Relaxed structures from a DFT study of interstitial O near the interface of SiO2 on Si3N4

They can include metastable forms and reference structures, such as a clean host or a free molecule. Learned potentials proposed many of the starting structures, and made any amorphous part.

A periodic cell (H11N81O76Si97, charge -2), relaxed in r2SCAN:
265
Lattice="11.3 0 0 0 11.3 0 0.0291 0.0511 25.4063" pbc="T T T"
O 6.318 10.152 0.131
Si 6.881 8.629 0.238
N 1.806 6.477 0.336
Si 3.225 9.739 0.3
O 10.508 10.595 0.315
O 9.002 5.917 0.365
N 10.73 7.867 0.415
Si 9.638 2.261 0.688
O 5.002 5.936 0.793
N 4.199 8.375 0.808
O 11.096 2.951 0.917
N 1.684 9.276 0.862
Si 1.162 2.016 1.051
Si 6.132 4.812 1.093
N 3.792 11.156 1.072
N 8.319 3.114 1.297
Si 3.487 3.833 1.317
Si 5.524 10.925 1.276
Si 10.021 6.623 1.41
N 6.282 1.055 1.606
O 2.571 2.536 1.651
N 5.098 3.523 1.721
N 9.269 0.874 1.821
N 6.644 7.973 1.822
Si 10.628 11.133 1.883
N 11.214 5.508 1.991
Si 1.536 6.137 1.96
Si 7.787 1.612 2.081
N 0.683 0.887 2.209
N 2.722 4.963 2.322
N 7.122 5.294 2.433
Si 5.045 8.424 2.374
Si 1.318 9.197 2.568
Si 5.529 2.167 2.724
Si 8.052 3.907 2.819
N 10.992 9.77 2.839
N 5.221 10.067 2.788
N 9.167 7.119 2.894
Si 3.767 11.031 2.877
Si 7.411 6.938 2.959
H 10.279 9.059 2.962
N 1.49 7.547 3.064
N 7.084 2.559 3.413
Si 10.995 4.618 3.456
H 3.637 6.902 3.479
N 2.395 10.193 3.489
N 4.318 1.274 3.614
N 0.895 3.426 3.728
N 9.51 3.848 3.742
N 4.428 7.493 3.685
Si 0.72 1.695 3.839
Si 2.4 4.247 3.847
H 9.742 1.876 4.141
N 10.482 1.269 4.456
Si 9.678 6.721 4.539
N 11.182 5.996 4.629
N 6.847 7.393 4.577
N 2.443 5.676 4.718
Si 1.364 6.924 4.727
N 1.983 1.142 4.885
N 3.457 3.529 4.975
Si 3.544 1.867 5.104
N 8.451 5.555 5.102
Si 1.914 10.714 5.098
H 7.454 2.44 5.245
Si 5.264 7.215 5.168
Si 9.055 4.027 5.481
N 0.356 10.405 5.667
Si 10.316 0.307 5.814
N 9.294 7.774 5.845
Si 7.81 6.852 5.926
N 8.126 2.691 5.975
Si 3.33 4.992 5.961
N 4.895 5.664 6.008
N 1.867 7.701 6.203
N 3.113 10.133 6.192
H 5.604 10.71 6.221
N 8.959 10.662 6.284
H 10.847 5.04 6.435
N 4.224 1.53 6.647
N 5.09 8.282 6.552
N 10.174 4.328 6.69
Si 3.375 8.525 6.801
Si 9.34 9.071 6.914
Si 4.366 11.113 6.886
N 10.776 0.834 7.339
N 2.294 5.157 7.354
Si 5.829 5.255 7.427
N 7.025 6.553 7.391
Si 0.398 10.633 7.391
Si 7.529 2.461 7.58
N 6.118 3.535 7.611
Si 1.834 6.778 7.739
N 7.735 9.145 7.758
Si 8.05 10.886 7.784
N 6.852 0.835 7.882
Si 6.354 8.135 7.87
N 10.805 9.264 7.94
Si 4.718 2.55 8.065
N 1.667 0.185 8.154
N 0.629 3.125 8.224
Si 10.291 3.754 8.27
N 3.185 7.664 8.305
Si 0.551 1.463 8.501
N 8.977 2.666 8.54
Si 1.984 4.035 8.623
N 4.304 10.775 8.58
N 4.93 5.525 8.833
N 3.323 3.098 8.867
N 0.581 6.933 8.92
Si 5.693 0.341 9.184
N 8.923 11.142 9.237
Si 0.285 8.602 9.314
Si 4.304 6.987 9.437
Si 2.68 10.925 9.412
N 5.619 8.119 9.461
N 5.185 1.857 9.638
H 5.251 4.933 9.591
N 10.213 4.856 9.587
Si 9.458 1.45 9.708
N 1.742 9.508 9.866
N 11.138 1.327 10.059
N 1.715 4.828 10.135
Si 0.246 5.727 10.194
H 9.564 4.542 10.299
N 6.446 10.609 10.275
Si 3.652 2.242 10.394
N 2.677 0.869 10.585
Si 8.016 11.15 10.681
Si 5.813 9.123 10.843
N 10.905 8.71 10.875
N 8.307 1.559 10.979
N 3.847 6.475 11.017
H 8.79 7.082 10.992
Si 2.909 4.993 11.34
Si 1.161 9.297 11.483
Si 0.825 1.178 11.603
N 3.69 3.474 11.681
Si 9.964 7.564 11.731
N 11.15 6.266 11.812
N 4.401 9.157 11.891
O 6.947 8.694 11.954
Si 3.713 7.617 12.3
N 0.923 10.738 12.279
N 8.543 10.744 12.272
N 2.009 8.03 12.418
Si 8.778 1.166 12.566
N 10.434 1.373 12.674
O 10.407 2.937 12.719
O 2.214 5.432 12.758
Si 1.12 6.626 12.921
O 5.622 4.671 12.962
Si 7.303 9.908 13.019
N 5.96 11.025 13.055
Si 4.453 3.54 13.271
N 9.575 8.19 13.285
Si 4.488 10.212 13.313
H 10.109 9.039 13.458
O 3.209 11.136 13.583
O 7.771 1.664 13.74
O 5.171 2.164 13.651
N 4.636 7.005 13.733
Si 1.602 10.891 13.811
Si 0.114 2.163 13.903
Si 6.003 5.928 13.905
O 7.45 6.726 13.888
Si 6.287 1.097 14.016
O 1.131 3.362 14.368
O 0.749 6.93 14.489
Si 8.392 7.94 14.491
O 0.921 0.8 14.582
O 3.596 3.85 14.66
N 7.484 9.403 14.663
O 1.385 9.545 14.715
N 4.76 9.49 14.896
O 10.293 2.265 15.162
Si 4.442 7.865 15.216
O 6.203 5.158 15.337
Si 1.443 8.097 15.404
O 6.221 0.467 15.527
Si 2.248 3.396 15.494
Si 6.184 10.121 15.64
O 2.951 7.626 15.76
O 9.122 7.767 15.93
O 2.463 1.954 16.292
O 5.533 7.369 16.347
O 1.635 4.461 16.632
Si 10.294 2.03 16.71
Si 6.308 5.98 16.713
O 10.484 5.785 16.84
O 0.783 8.263 16.878
O 8.795 1.589 17.129
Si 9.296 6.806 17.21
Si 1.69 0.927 17.335
O 0.089 0.961 17.253
O 7.799 6.155 17.343
O 6.101 9.886 17.264
Si 0.227 4.693 17.437
O 1.991 10.595 17.471
O 10.659 3.353 17.573
O 5.483 5.125 17.772
Si 1.221 9.282 18.068
O 4.696 2.782 18.374
Si 8.01 1.773 18.502
O 6.885 0.659 18.648
O 7.288 3.227 18.61
O 9.664 7.543 18.634
Si 5.842 10.756 18.606
O 2.256 1.553 18.744
Si 5.816 3.893 18.739
O 11.111 9.739 18.745
O 4.4 0.165 18.789
O 0.513 5.189 18.949
Si 3.819 1.642 19.12
O 2.087 8.411 19.183
Si 9.994 8.865 19.523
O 9.061 1.481 19.696
O 8.578 9.599 19.78
O 6.043 9.845 19.948
O 5.738 4.602 20.193
O 3.843 6.574 20.194
Si 0.722 5.012 20.524
Si 2.512 7.489 20.462
O 3.915 2.131 20.665
O 1.813 3.829 20.721
Si 7.383 9.851 20.856
O 1.339 6.462 20.975
O 10.614 8.746 21.041
Si 4.835 5.615 21.069
Si 8.976 0.994 21.227
O 10.648 4.583 21.337
Si 3.116 3.259 21.491
O 7.673 11.332 21.507
O 10.248 0.071 21.613
O 2.907 8.476 21.705
O 8.961 2.414 22.021
O 3.967 4.564 21.961
O 5.793 6.537 21.972
O 7.289 8.71 22.012
Si 10.848 9.959 22.121
O 1.127 10.267 22.36
Si 10.037 3.553 22.468
O 2.654 2.468 22.802
Si 6.816 7.402 22.868
Si 2.202 9.21 22.949
O 11.277 2.674 22.999
O 8.093 6.476 23.272
O 10.144 9.461 23.487
Si 1.402 2.932 23.676
O 9.323 4.312 23.716
O 1.444 4.614 23.755
O 1.291 8.145 23.777
O 3.683 6.549 23.998
O 3.232 9.833 24.051
Si 8.33 5.364 24.444
N 6.118 7.789 24.387
Si 2.545 5.505 24.572
H 9.53 1.823 24.725
O 1.506 1.865 24.895
O 6.916 4.771 25.022
Si 4.708 7.174 25.13
Si 9.973 9.272 25.078
O 3.371 4.241 25.171
O 8.452 8.886 25.335
Si 1.086 7.995 25.371

A periodic cell (H11N81O76Si97, charge -1, net moment 1 μB), relaxed in r2SCAN:
265
Lattice="11.3 0 0 0 11.3 0 0.0291 0.0511 25.4063" pbc="T T T"
O 6.311 10.148 0.13
Si 6.877 8.627 0.239
N 1.802 6.472 0.333
Si 3.22 9.738 0.299
O 10.508 10.592 0.312
O 8.988 5.92 0.372
N 10.727 7.864 0.417
Si 9.636 2.257 0.682
O 4.993 5.934 0.796
N 4.193 8.374 0.807
O 11.094 2.946 0.917
N 1.679 9.272 0.861
Si 1.161 2.011 1.051
Si 6.124 4.811 1.092
N 3.786 11.155 1.074
N 8.315 3.109 1.291
Si 3.483 3.83 1.318
Si 5.519 10.922 1.273
Si 10.016 6.622 1.408
N 6.276 1.051 1.606
O 2.566 2.535 1.66
N 5.092 3.521 1.724
N 9.266 0.871 1.818
N 6.637 7.97 1.824
Si 10.624 11.129 1.878
N 11.209 5.506 1.989
Si 1.531 6.134 1.956
Si 7.784 1.606 2.074
N 0.681 0.882 2.209
N 2.718 4.962 2.325
N 7.115 5.29 2.433
Si 5.039 8.422 2.371
Si 1.311 9.193 2.563
Si 5.526 2.164 2.722
Si 8.047 3.902 2.808
N 10.987 9.768 2.839
N 5.216 10.064 2.789
N 9.162 7.116 2.895
Si 3.764 11.027 2.873
Si 7.405 6.934 2.954
H 10.274 9.054 2.951
N 1.484 7.543 3.063
N 7.083 2.554 3.41
Si 10.991 4.614 3.448
H 3.633 6.896 3.473
N 2.391 10.187 3.488
N 4.314 1.27 3.619
N 0.89 3.424 3.731
N 9.505 3.844 3.735
N 4.419 7.491 3.685
Si 0.717 1.692 3.829
Si 2.394 4.244 3.846
H 9.734 1.867 4.11
N 10.475 1.27 4.443
Si 9.671 6.715 4.534
N 11.176 5.992 4.629
N 6.841 7.387 4.579
N 2.435 5.673 4.722
Si 1.356 6.921 4.721
N 1.973 1.138 4.89
N 3.448 3.525 4.981
Si 3.536 1.863 5.1
N 8.446 5.548 5.103
Si 1.909 10.709 5.087
H 7.441 2.444 5.224
Si 5.258 7.21 5.162
Si 9.048 4.019 5.465
N 0.346 10.393 5.653
Si 10.303 0.295 5.782
N 9.287 7.766 5.846
Si 7.802 6.841 5.923
N 8.106 2.692 5.965
Si 3.324 4.989 5.958
N 4.888 5.661 6.013
N 1.861 7.699 6.204
N 3.106 10.13 6.195
H 5.6 10.697 6.267
N 8.945 10.658 6.268
H 10.855 5.019 6.398
N 5.083 8.276 6.553
N 4.211 1.527 6.656
N 10.178 4.315 6.669
Si 3.369 8.519 6.793
Si 9.324 9.066 6.902
Si 4.348 11.112 6.895
N 10.763 0.833 7.31
N 2.293 5.162 7.361
Si 5.818 5.257 7.43
N 7.02 6.548 7.395
Si 0.384 10.623 7.368
Si 7.513 2.468 7.564
N 6.103 3.533 7.628
Si 1.832 6.782 7.736
N 7.721 9.145 7.75
Si 8.027 10.882 7.756
N 6.839 0.843 7.891
Si 6.346 8.129 7.863
N 10.79 9.267 7.938
N 1.661 0.181 8.123
Si 4.707 2.544 8.067
N 0.622 3.136 8.229
Si 10.283 3.77 8.252
N 3.178 7.672 8.309
Si 0.558 1.471 8.427
N 8.97 2.677 8.52
Si 1.98 4.047 8.625
N 4.285 10.789 8.605
N 4.921 5.528 8.841
N 3.31 3.096 8.87
N 0.582 6.936 8.927
Si 5.69 0.344 9.194
N 8.917 11.141 9.203
Si 0.27 8.601 9.304
Si 4.3 6.994 9.438
Si 2.662 10.924 9.385
N 5.618 8.124 9.463
Si 9.452 1.442 9.643
N 10.216 4.857 9.582
H 5.266 4.952 9.601
N 5.152 1.845 9.661
N 1.731 9.519 9.857
N 11.139 1.293 9.995
N 1.712 4.823 10.148
Si 0.246 5.728 10.197
H 9.521 4.584 10.267
N 6.463 10.616 10.276
Si 3.625 2.261 10.395
N 2.581 0.9 10.576
Si 8.041 11.146 10.663
Si 5.834 9.126 10.841
N 10.909 8.711 10.88
N 8.373 1.554 10.968
N 3.846 6.485 11.026
H 8.796 7.08 10.993
Si 0.818 1.028 11.425
Si 2.909 5.004 11.351
Si 1.172 9.272 11.47
N 3.667 3.464 11.702
Si 9.968 7.562 11.737
N 11.159 6.269 11.817
O 6.98 8.708 11.946
N 4.425 9.174 11.895
N 8.613 10.732 12.248
Si 3.73 7.635 12.307
N 0.94 10.738 12.255
N 2.019 8.042 12.42
Si 8.889 1.139 12.524
N 10.58 1.44 12.619
O 10.555 2.987 12.73
O 2.216 5.435 12.773
Si 1.127 6.635 12.928
O 5.598 4.707 12.954
Si 7.354 9.914 13.012
N 6.016 11.046 13.04
Si 4.475 3.538 13.275
N 9.584 8.18 13.292
Si 4.537 10.237 13.31
H 10.142 9.006 13.488
O 5.277 2.201 13.631
O 3.229 11.145 13.552
O 7.89 1.644 13.705
N 4.636 7.037 13.743
Si 1.627 10.902 13.794
Si 5.994 5.951 13.912
O 7.445 6.739 13.891
Si 6.383 1.118 13.991
Si 0.031 2.195 14.038
O 1.119 3.344 14.407
O 0.952 0.854 14.5
O 0.764 6.955 14.492
Si 8.402 7.937 14.502
O 3.596 3.797 14.66
N 7.522 9.42 14.661
O 1.367 9.58 14.706
N 4.801 9.532 14.894
O 10.207 2.225 15.215
Si 4.462 7.909 15.224
O 6.184 5.171 15.336
Si 1.447 8.128 15.408
O 6.303 0.5 15.505
Si 2.262 3.372 15.526
Si 6.231 10.157 15.642
O 2.964 7.694 15.759
O 9.134 7.755 15.934
O 2.459 1.92 16.302
O 5.547 7.393 16.348
O 1.645 4.442 16.649
Si 6.305 5.99 16.718
Si 10.271 2.006 16.783
O 10.489 5.769 16.849
O 0.776 8.278 16.872
O 0.096 0.938 17.235
O 8.781 1.566 17.187
Si 9.301 6.796 17.22
O 7.801 6.148 17.335
O 6.127 9.927 17.261
Si 1.698 0.912 17.373
Si 0.237 4.689 17.461
O 1.993 10.584 17.494
O 10.674 3.34 17.587
O 5.47 5.138 17.77
Si 1.211 9.272 18.088
O 4.68 2.791 18.37
Si 7.984 1.786 18.552
O 7.274 3.245 18.609
O 9.665 7.537 18.638
Si 5.834 10.764 18.623
O 6.855 0.683 18.7
Si 5.798 3.906 18.742
O 11.098 9.738 18.747
O 4.385 0.167 18.781
O 2.248 1.559 18.767
O 0.516 5.182 18.967
Si 3.819 1.647 19.134
O 2.069 8.391 19.188
Si 9.983 8.862 19.532
O 9.046 1.506 19.734
O 8.565 9.596 19.778
O 6.033 9.839 19.951
O 5.723 4.606 20.195
O 3.83 6.566 20.202
Si 0.721 5.003 20.548
Si 2.501 7.48 20.478
O 3.928 2.134 20.673
O 1.819 3.824 20.729
Si 7.374 9.845 20.863
O 1.329 6.456 20.995
O 10.607 8.745 21.044
Si 4.826 5.615 21.082
Si 8.963 0.993 21.26
O 10.644 4.567 21.347
Si 3.12 3.256 21.505
O 7.662 11.324 21.517
O 10.238 0.067 21.62
O 2.901 8.479 21.706
O 3.968 4.56 21.977
O 5.788 6.538 21.975
O 7.286 8.704 22.014
O 8.949 2.407 22.061
Si 10.841 9.956 22.127
O 1.119 10.268 22.361
Si 10.034 3.545 22.489
O 2.656 2.455 22.806
Si 6.814 7.396 22.873
O 11.277 2.662 23.006
Si 2.196 9.213 22.951
O 8.089 6.468 23.273
O 10.135 9.452 23.488
Si 1.403 2.922 23.68
O 9.331 4.313 23.736
O 1.445 4.606 23.75
O 1.286 8.145 23.776
O 3.68 6.546 23.997
O 3.228 9.835 24.051
Si 8.324 5.361 24.449
N 6.116 7.784 24.39
Si 2.542 5.5 24.569
H 9.53 1.815 24.721
O 1.511 1.856 24.899
O 6.909 4.768 25.023
Si 4.703 7.171 25.13
Si 9.968 9.268 25.08
O 3.365 4.237 25.173
O 8.449 8.886 25.345
Si 1.082 7.991 25.369

A periodic cell (H11N81O76Si97, charge -1, net moment 1 μB), relaxed in r2SCAN:
265
Lattice="11.3 0 0 0 11.3 0 0.0291 0.0511 25.4063" pbc="T T T"
O 6.298 10.149 0.138
Si 6.869 8.631 0.249
N 1.79 6.473 0.333
Si 3.206 9.734 0.309
O 10.506 10.595 0.309
O 8.995 5.908 0.363
N 10.712 7.867 0.426
Si 9.622 2.255 0.664
O 4.991 5.934 0.781
N 4.182 8.372 0.815
O 11.074 2.948 0.915
N 1.665 9.271 0.868
Si 1.145 2.018 1.038
Si 6.121 4.809 1.066
N 3.768 11.152 1.083
N 8.291 3.102 1.262
Si 3.473 3.832 1.307
Si 5.499 10.918 1.278
Si 10.003 6.62 1.412
N 6.255 1.048 1.599
O 2.553 2.538 1.646
N 5.083 3.52 1.705
N 9.251 0.87 1.803
N 6.626 7.972 1.833
Si 10.614 11.131 1.873
N 11.2 5.507 1.989
Si 1.522 6.132 1.954
Si 7.765 1.602 2.054
N 0.669 0.886 2.201
N 2.71 4.959 2.32
N 7.105 5.288 2.416
Si 5.026 8.42 2.379
Si 1.296 9.192 2.567
Si 5.509 2.165 2.711
Si 8.031 3.897 2.776
N 10.972 9.772 2.839
N 5.201 10.063 2.797
N 9.146 7.102 2.907
Si 3.749 11.025 2.881
Si 7.39 6.926 2.958
H 10.258 9.061 2.957
N 1.472 7.542 3.062
N 7.069 2.555 3.388
Si 10.975 4.615 3.443
H 3.615 6.897 3.476
N 2.377 10.183 3.497
N 4.299 1.272 3.62
N 0.873 3.422 3.724
N 9.481 3.846 3.707
N 4.405 7.487 3.691
Si 0.698 1.691 3.824
Si 2.381 4.238 3.838
H 9.707 1.838 4.077
N 10.453 1.263 4.432
N 11.162 5.991 4.63
Si 9.653 6.708 4.553
N 6.823 7.36 4.588
N 2.419 5.666 4.714
Si 1.343 6.916 4.715
N 1.951 1.135 4.892
N 3.43 3.519 4.98
Si 3.517 1.857 5.105
N 8.444 5.535 5.137
Si 1.887 10.706 5.091
H 7.363 2.458 5.202
Si 5.238 7.2 5.17
Si 9.019 3.984 5.43
N 0.32 10.39 5.65
Si 10.273 0.291 5.774
N 8.033 2.69 5.942
Si 7.779 6.827 5.942
N 9.258 7.765 5.859
Si 3.299 4.982 5.956
N 4.86 5.656 6.029
N 1.854 7.698 6.19
N 3.074 10.132 6.217
H 10.921 4.865 6.297
N 8.905 10.668 6.265
H 5.545 10.668 6.397
N 10.229 4.177 6.569
N 5.062 8.271 6.557
N 4.17 1.524 6.674
Si 3.351 8.514 6.795
Si 9.286 9.073 6.907
Si 4.277 11.119 6.962
N 10.746 0.834 7.296
N 2.257 5.156 7.35
N 6.989 6.541 7.415
Si 0.357 10.617 7.362
Si 7.457 2.468 7.545
Si 5.774 5.261 7.458
N 6.056 3.533 7.654
Si 1.813 6.789 7.723
N 7.68 9.148 7.744
Si 7.963 10.884 7.744
N 6.777 0.854 7.91
Si 6.312 8.125 7.88
N 10.751 9.283 7.94
N 1.633 0.164 8.145
Si 4.669 2.534 8.091
Si 10.265 3.741 8.187
N 0.599 3.115 8.255
N 3.157 7.672 8.312
Si 0.539 1.456 8.415
N 8.929 2.676 8.473
Si 1.951 4.048 8.62
N 4.208 10.822 8.685
N 3.261 3.075 8.869
N 4.878 5.536 8.871
N 0.559 6.964 8.884
Si 5.647 0.35 9.24
N 8.861 11.151 9.178
Si 0.233 8.613 9.305
N 10.208 4.85 9.473
Si 4.261 7.008 9.477
N 5.587 8.138 9.485
Si 2.587 10.929 9.451
Si 9.402 1.443 9.584
H 5.22 4.958 9.632
N 5.086 1.842 9.708
N 1.691 9.518 9.898
N 11.084 1.23 9.967
H 9.345 4.873 9.997
N 1.681 4.829 10.127
Si 0.217 5.742 10.125
N 6.447 10.624 10.299
Si 3.555 2.294 10.419
N 2.407 0.977 10.661
Si 8.034 11.166 10.67
N 10.853 8.727 10.863
Si 5.807 9.128 10.88
N 8.428 1.572 10.969
H 8.716 7.122 10.988
N 3.8 6.51 11.062
Si 0.647 0.82 11.381
Si 2.853 5.036 11.365
Si 1.143 9.144 11.515
N 3.661 3.493 11.687
N 11.115 6.292 11.677
Si 9.931 7.545 11.706
N 4.399 9.168 11.948
O 6.991 8.746 11.958
N 8.695 10.75 12.217
N 0.96 10.647 12.299
Si 3.607 7.633 12.38
Si 9.084 1.165 12.479
N 1.894 7.932 12.467
N 10.784 1.573 12.587
O 2.169 5.366 12.784
O 5.587 4.803 12.915
Si 7.423 9.955 13.001
N 6.08 11.088 13.021
Si 4.534 3.575 13.22
Si 0.882 6.346 13.158
N 9.613 8.172 13.279
Si 4.596 10.273 13.321
H 10.144 9.026 13.423
O 5.446 2.291 13.538
O 3.279 11.209 13.526
O 8.06 1.637 13.669
O 10.936 5.383 13.711
N 4.582 7.074 13.825
Si 1.73 10.758 13.82
Si 6.513 1.175 13.932
Si 5.97 6.009 13.927
O 7.419 6.805 13.91
Si 0.129 1.878 14.119
O 1.296 2.98 14.132
Si 8.432 7.968 14.5
O 0.866 0.526 14.648
O 3.647 3.758 14.61
N 7.604 9.488 14.649
O 1.155 6.887 14.721
O 1.719 9.468 14.755
N 4.885 9.594 14.903
O 10.293 2.239 15.191
O 6.192 5.174 15.322
Si 4.574 7.974 15.305
Si 2.294 3.263 15.378
O 6.403 0.583 15.459
Si 1.698 8.089 15.585
Si 6.32 10.24 15.621
O 9.151 7.815 15.942
O 3.201 7.783 16.119
O 2.504 1.852 16.218
O 5.779 7.459 16.311
O 1.541 4.3 16.429
Si 6.417 6.003 16.69
Si 10.264 2.057 16.784
O 10.606 5.873 16.817
O 0.854 8.34 16.941
O 8.782 1.569 17.152
Si 9.373 6.831 17.195
O 6.2 10.02 17.242
O 0.13 1.065 17.283
O 7.924 6.082 17.29
Si 1.734 0.961 17.376
Si 0.247 4.689 17.363
O 10.536 3.446 17.532
O 2.001 10.652 17.56
O 5.563 5.215 17.781
Si 1.238 9.335 18.154
O 4.743 2.86 18.362
Si 8.02 1.821 18.542
O 7.339 3.294 18.61
O 9.7 7.559 18.632
Si 5.861 10.823 18.608
O 4.41 0.229 18.742
O 6.868 0.751 18.73
O 2.306 1.68 18.722
Si 5.867 3.967 18.74
O 11.107 9.785 18.786
O 0.659 5.096 18.869
Si 3.873 1.716 19.11
O 2.105 8.472 19.253
Si 9.991 8.88 19.537
O 9.101 1.507 19.699
O 8.565 9.601 19.773
O 6.037 9.885 19.931
O 5.769 4.641 20.203
O 3.844 6.575 20.202
Si 0.759 4.986 20.472
Si 2.519 7.489 20.485
O 3.974 2.16 20.664
O 1.856 3.826 20.736
O 1.323 6.456 20.921
Si 7.375 9.874 20.851
Si 4.85 5.635 21.083
O 10.597 8.745 21.055
Si 8.989 1.008 21.232
O 10.665 4.563 21.258
O 7.679 0.055 21.493
Si 3.158 3.267 21.509
O 10.251 0.076 21.621
O 2.912 8.444 21.749
O 8.964 2.43 22.018
O 4.002 4.573 21.98
O 5.793 6.569 21.98
O 7.27 8.745 22.015
Si 10.84 9.959 22.13
Si 10.051 3.573 22.431
O 1.123 10.258 22.358
O 2.679 2.467 22.808
Si 6.814 7.432 22.874
O 11.289 2.69 22.964
Si 2.19 9.205 22.964
O 8.097 6.514 23.274
O 10.127 9.461 23.491
Si 1.408 2.939 23.657
O 9.34 4.352 23.672
O 1.445 4.622 23.732
O 1.265 8.147 23.785
O 3.671 6.561 23.996
O 3.217 9.833 24.064
Si 8.333 5.378 24.423
N 6.11 7.799 24.394
Si 2.535 5.511 24.562
H 9.53 1.822 24.698
O 1.489 1.876 24.882
O 6.915 4.78 24.998
Si 4.698 7.18 25.127
Si 9.959 9.272 25.081
O 3.355 4.245 25.164
Si 1.066 7.991 25.377
O 8.44 8.896 25.356
